Relaxed structures: Fm-3m Rb2Se(110) on Fd-3m MgAl2O4(110)

1 cell of Rb2Se(110) on 1 of MgAl2O4(110), with [1-10] along [1-10]; the film is strained by +0.9% and +0.9% in the plane and −0.7% along its normal. The learned potential PET-MAD placed the film on the substrate, for up to three pairs of terminations. DFT then relaxed up to 6 Å on each side of the interface, with the rest of the substrate held and the rest of the film rigid, and the same atoms of each slab alone.

The interface (28 Al, 14 Mg, 56 O, 14 Rb and 7 Se atoms), relaxed in r2SCAN+rVV10:
119
Lattice="5.7005 0 0 0 8.0617 0 0 0 51.2" pbc="T T F"
O 3.697 4.549 6.502
O 2.929 1.198 6.707
Al 3.006 3.001 6.835
Mg 2.95 5.984 7.7
O 1.476 2.97 7.764
Mg 5.477 4.125 7.753
O 1.402 7.169 7.91
Al 1.571 0.89 7.981
O 4.378 7.204 8.017
Al 4.166 0.88 8.123
O 4.21 2.736 8.166
O 0.067 0.906 9.041
Al 0.059 6.991 9.193
O 2.78 1.151 9.323
O 2.862 4.902 9.449
O 0.004 5.119 9.422
Al 2.868 3.035 9.468
Mg 0.008 1.99 10.705
Al 1.419 5.048 10.729
Al 4.286 5.063 10.743
O 1.259 6.923 10.734
O 1.563 3.14 10.763
O 4.139 3.13 10.815
O 4.456 6.942 10.754
Mg 2.849 7.974 10.809
O 2.85 4.93 12.017
O 0 5.147 12.017
Al 2.85 3.023 12.17
Al 0 7.054 12.17
O 0 0.899 12.323
O 2.85 1.116 12.323
Al 1.425 1.008 13.595
Al 4.275 1.008 13.595
O 1.578 2.915 13.595
O 4.122 2.915 13.595
Mg 0 4.031 13.595
Mg 2.85 6.046 13.595
O 1.272 7.162 13.595
O 4.429 7.162 13.595
O 0 0.899 14.867
O 2.85 1.116 14.867
Al 2.85 3.023 15.02
Al 0 7.054 15.02
O 2.85 4.93 15.174
O 0 5.147 15.174
Mg 2.85 0 16.445
Mg 0 2.015 16.445
O 1.578 3.131 16.445
O 4.122 3.131 16.445
Al 1.425 5.039 16.445
Al 4.275 5.039 16.445
O 1.272 6.946 16.445
O 4.429 6.946 16.445
O 2.85 4.93 17.717
O 0 5.147 17.717
Al 2.85 3.023 17.87
Al 0 7.054 17.87
O 0 0.899 18.024
O 2.85 1.116 18.024
Al 1.425 1.008 19.296
Al 4.275 1.008 19.296
O 1.578 2.915 19.296
O 4.122 2.915 19.296
Mg 0 4.031 19.296
Mg 2.85 6.046 19.296
O 1.272 7.162 19.296
O 4.429 7.162 19.296
O 0 0.899 20.567
O 2.85 1.116 20.567
Al 2.85 3.023 20.721
Al 0 7.054 20.721
O 2.85 4.93 20.874
O 0 5.147 20.874
Mg 2.849 7.957 22.048
O 1.564 3.14 22.105
O 4.128 3.134 22.102
Mg 0.002 2.006 22.178
Al 1.414 5.037 22.164
Al 4.284 5.045 22.158
O 1.252 6.919 22.171
O 4.458 6.932 22.16
O 2.853 4.921 23.423
O 2.812 1.109 23.531
Al 2.838 3.037 23.462
O 5.693 5.11 23.509
Al 0.031 6.988 23.694
O 0.043 0.897 23.824
Al 1.575 0.925 24.843
Al 4.144 0.929 24.761
O 4.16 2.752 24.799
O 1.54 2.917 24.879
O 4.378 7.239 24.937
O 1.364 7.188 25.02
Mg 2.931 5.984 25.1
Mg 5.527 4.031 25.223
O 2.888 1.177 26.179
Al 2.842 3.053 26.157
O 3.688 4.638 26.371
Rb 5.461 7.109 27.412
Se 1.059 3.463 27.93
Rb 3.969 4.274 29.078
Rb 1.39 1.245 30.443
Se 4.206 7.303 30.763
Rb 1.31 5.505 30.902
Rb 4.221 1.252 33.48
Se 1.369 3.255 33.48
Rb 4.216 5.257 33.48
Rb 1.366 1.226 36.285
Rb 1.371 5.283 36.286
Se 4.219 7.285 36.286
Rb 4.221 1.252 39.091
Se 1.369 3.255 39.091
Rb 4.216 5.257 39.091
Rb 1.364 1.203 41.844
Rb 1.366 5.305 41.847
Se 4.211 7.287 42
Se 1.356 3.256 44.518
Rb 4.215 1.374 44.725
Rb 4.21 5.139 44.731

The strained slab of Fm-3m Rb2Se(110) alone (14 Rb and 7 Se atoms), relaxed in r2SCAN+rVV10:
21
Lattice="5.7005 0 0 0 8.0617 0 0 0 30.24" pbc="T T F"
Rb 4.21 1.391 6.678
Rb 4.206 5.156 6.675
Se 1.353 3.273 6.888
Se 4.208 7.305 9.406
Rb 1.361 1.222 9.561
Rb 1.363 5.324 9.557
Rb 4.217 1.272 12.314
Se 1.364 3.274 12.314
Rb 4.211 5.276 12.313
Rb 1.361 1.245 15.119
Rb 1.367 5.303 15.12
Se 4.214 7.305 15.12
Rb 4.217 1.272 17.925
Se 1.364 3.274 17.925
Rb 4.211 5.276 17.924
Rb 1.359 1.223 20.677
Rb 1.361 5.324 20.681
Se 4.206 7.306 20.834
Se 1.351 3.275 23.352
Rb 4.21 1.393 23.559
Rb 4.205 5.158 23.565
